Relaxed point defects in TiHf3O2N4 (Ibca)

Each is one defect in a periodic cell, named by the atoms that it adds and removes. Nearby atoms may have rearranged, and its site needn't be the most stable one. Unless it was free, the lattice is the bulk crystal's, which may come from another functional.

One N vacancy (Hf24N31O16Ti8, net moment 1 μB), relaxed in r2SCAN:
79
Lattice="-9.8559 0 0 -9.8559 -9.9105 0 -19.7119 0 9.9166" pbc="T T T"
Hf -12.345 -4.644 0.007
Hf -7.386 -0.289 0.004
Hf -14.76 -7.443 0.398
Hf -9.846 -2.497 0.45
N -13.396 -6.064 1.087
N -8.291 -3.792 1.135
N -11.41 -1.193 1.139
N -16.353 -8.646 1.154
O -10.823 -8.388 1.182
O -18.576 -6.553 1.209
O -13.721 -3.297 1.205
O -5.959 -1.541 1.2
N -13.552 -8.802 1.5
N -11.082 -3.854 1.566
N -8.614 -1.125 1.564
Hf -15.103 -9.878 2.479
Ti -12.328 -7.425 2.48
Hf -19.351 -4.97 2.484
Hf -14.429 -4.89 2.511
Ti -12.301 -2.477 2.454
Ti -7.382 -2.445 2.47
Hf -10.209 -0.022 2.478
Ti -17.359 -7.55 2.561
N -18.464 -8.815 3.401
N -20.933 -6.057 3.443
N -16.015 -3.856 3.373
N -13.56 -1.089 3.406
O -15.825 -8.334 3.777
O -23.674 -6.452 3.776
N -18.132 -6.153 3.819
N -13.222 -3.762 3.8
O -18.671 -3.387 3.762
O -10.899 -1.618 3.756
N -16.357 -1.187 3.809
N -21.189 -8.771 3.861
Hf -19.741 -7.434 4.54
Hf -14.778 -2.456 4.503
Hf -27.084 -9.601 4.997
Hf -22.184 -5.266 4.959
Hf -17.247 -4.636 4.957
Hf -12.306 -0.308 4.956
Hf -24.634 -7.421 5.413
Hf -19.72 -2.486 5.409
N -23.076 -8.724 6.096
N -26.208 -6.126 6.114
N -21.278 -3.775 6.099
O -15.821 -3.368 6.143
N -18.136 -1.187 6.113
O -28.522 -8.341 6.155
O -20.753 -6.536 6.177
O -23.604 -1.59 6.158
N -25.863 -8.794 6.524
N -23.41 -6.069 6.536
N -18.483 -3.837 6.529
N -20.931 -1.118 6.524
Hf -29.223 -9.902 7.441
Ti -27.097 -7.408 7.445
Ti -22.178 -7.425 7.436
Hf -24.979 -4.939 7.435
Hf -20.072 -4.941 7.447
Ti -22.176 -2.463 7.448
Ti -17.263 -2.463 7.432
Hf -24.291 -0.001 7.426
N -30.789 -8.78 8.345
N -28.345 -6.054 8.353
N -23.413 -3.824 8.354
N -25.865 -1.099 8.368
O -33.456 -8.318 8.7
O -25.699 -6.542 8.725
O -20.753 -3.352 8.717
O -28.518 -1.576 8.727
N -28.004 -8.723 8.778
N -31.127 -6.127 8.797
N -26.198 -3.768 8.766
N -23.066 -1.172 8.765
Hf -29.569 -7.436 9.477
Hf -24.637 -2.462 9.466
Hf -32.009 -9.596 9.911
Hf -27.125 -5.249 9.857
